Relaxed crystal structures

Ti2MnIn (Fm-3m), relaxed in r2SCAN:
{"group": "Fm-3m", "cell": {"a": 6.526}, "sites": [["Ti", "8c", 0.25, 0.25, 0.25], ["Mn", "4a", 0, 0, 0], ["In", "4b", 0.5, 0.5, 0.5]]}

Sc4MnRuIn2 (P4/mmm), relaxed in r2SCAN:
{"group": "P4/mmm", "cell": {"a": 4.783, "c": 7.053}, "sites": [["Mn", "1a", 0, 0, 0], ["Ru", "1d", 0.5, 0.5, 0.5], ["In", "1c", 0.5, 0.5, 0], ["In", "1b", 0, 0, 0.5], ["Sc", "4i", 0, 0.5, 0.2649]]}

Ti8MnPd3In4 (P4/mmm), relaxed in r2SCAN:
{"group": "P4/mmm", "cell": {"a": 6.558, "c": 6.495}, "sites": [["Mn", "1a", 0, 0, 0], ["Pd", "1c", 0.5, 0.5, 0], ["Pd", "2f", 0, 0.5, 0], ["In", "1b", 0, 0, 0.5], ["In", "1d", 0.5, 0.5, 0.5], ["In", "2e", 0, 0.5, 0.5], ["Ti", "8r", 0.2431, 0.2431, 0.2166]]}

Ti4Mn2InAl (P-4m2), relaxed in r2SCAN:
{"group": "P-4m2", "cell": {"a": 4.531, "c": 6.444}, "sites": [["Al", "1a", 0, 0, 0], ["In", "1c", 0.5, 0.5, 0.5], ["Ti", "1b", 0.5, 0.5, 0], ["Ti", "1d", 0, 0, 0.5], ["Ti", "2g", 0, 0.5, 0.2419], ["Mn", "2g", 0, 0.5, 0.7623]]}

Ti4Mn2InSn (P-4m2), relaxed in r2SCAN:
{"group": "P-4m2", "cell": {"a": 4.613, "c": 6.501}, "sites": [["Sn", "1a", 0, 0, 0], ["In", "1c", 0.5, 0.5, 0.5], ["Ti", "1b", 0.5, 0.5, 0], ["Ti", "1d", 0, 0, 0.5], ["Ti", "2g", 0, 0.5, 0.2508], ["Mn", "2g", 0, 0.5, 0.7491]]}

Ti4Cr2InSn (P-4m2), relaxed in r2SCAN:
{"group": "P-4m2", "cell": {"a": 4.623, "c": 6.528}, "sites": [["Sn", "1a", 0, 0, 0], ["In", "1c", 0.5, 0.5, 0.5], ["Ti", "1b", 0.5, 0.5, 0], ["Ti", "1d", 0, 0, 0.5], ["Ti", "2g", 0, 0.5, 0.2515], ["Cr", "2g", 0, 0.5, 0.7521]]}

Ti4Cr2InGe (P-4m2), relaxed in r2SCAN:
{"group": "P-4m2", "cell": {"a": 4.516, "c": 6.438}, "sites": [["Ge", "1a", 0, 0, 0], ["In", "1c", 0.5, 0.5, 0.5], ["Ti", "1b", 0.5, 0.5, 0], ["Ti", "1d", 0, 0, 0.5], ["Ti", "2g", 0, 0.5, 0.2387], ["Cr", "2g", 0, 0.5, 0.7645]]}

Ti4CrMnInAl (Pmm2), relaxed in r2SCAN:
{"group": "Pmm2", "cell": {"a": 4.54, "b": 4.55, "c": 6.455}, "sites": [["Al", "1a", 0, 0, 0], ["In", "1d", 0.5, 0.5, 0.4987], ["Ti", "1d", 0.5, 0.5, -0.002], ["Ti", "1a", 0, 0, 0.499], ["Ti", "1b", 0, 0.5, 0.2386], ["Ti", "1c", 0.5, 0, 0.7567], ["Mn", "1b", 0, 0.5, 0.7617], ["Cr", "1c", 0.5, 0, 0.2359]]}

Ti4CrMnInSb (Pmm2), relaxed in r2SCAN:
{"group": "Pmm2", "cell": {"a": 4.636, "b": 4.652, "c": 6.397}, "sites": [["Sb", "1a", 0, 0, 0], ["In", "1d", 0.5, 0.5, 0.4996], ["Ti", "1d", 0.5, 0.5, -0.0031], ["Ti", "1a", 0, 0, 0.5028], ["Ti", "1b", 0, 0.5, 0.2497], ["Ti", "1c", 0.5, 0, 0.7515], ["Mn", "1b", 0, 0.5, 0.7476], ["Cr", "1c", 0.5, 0, 0.246]]}

Ti4CrMnInAl (R3m), relaxed in r2SCAN:
{"group": "R3m", "cell": {"a": 4.55, "c": 22.337}, "sites": [["In", "3a", 0, 0, 0], ["Ti", "3a", 0, 0, 0.1267], ["Ti", "3a", 0, 0, 0.2492], ["Cr", "3a", 0, 0, 0.3788], ["Al", "3a", 0, 0, 0.4997], ["Ti", "3a", 0, 0, 0.6223], ["Ti", "3a", 0, 0, 0.7515], ["Mn", "3a", 0, 0, 0.8727]]}

Ti4CrMnInAl (P4/mmm), relaxed in r2SCAN:
{"group": "P4/mmm", "cell": {"a": 4.412, "c": 6.388}, "sites": [["Mn", "1a", 0, 0, 0], ["Cr", "1c", 0.5, 0.5, 0], ["Al", "1b", 0, 0, 0.5], ["In", "1d", 0.5, 0.5, 0.5], ["Ti", "4i", 0, 0.5, 0.2148]]}
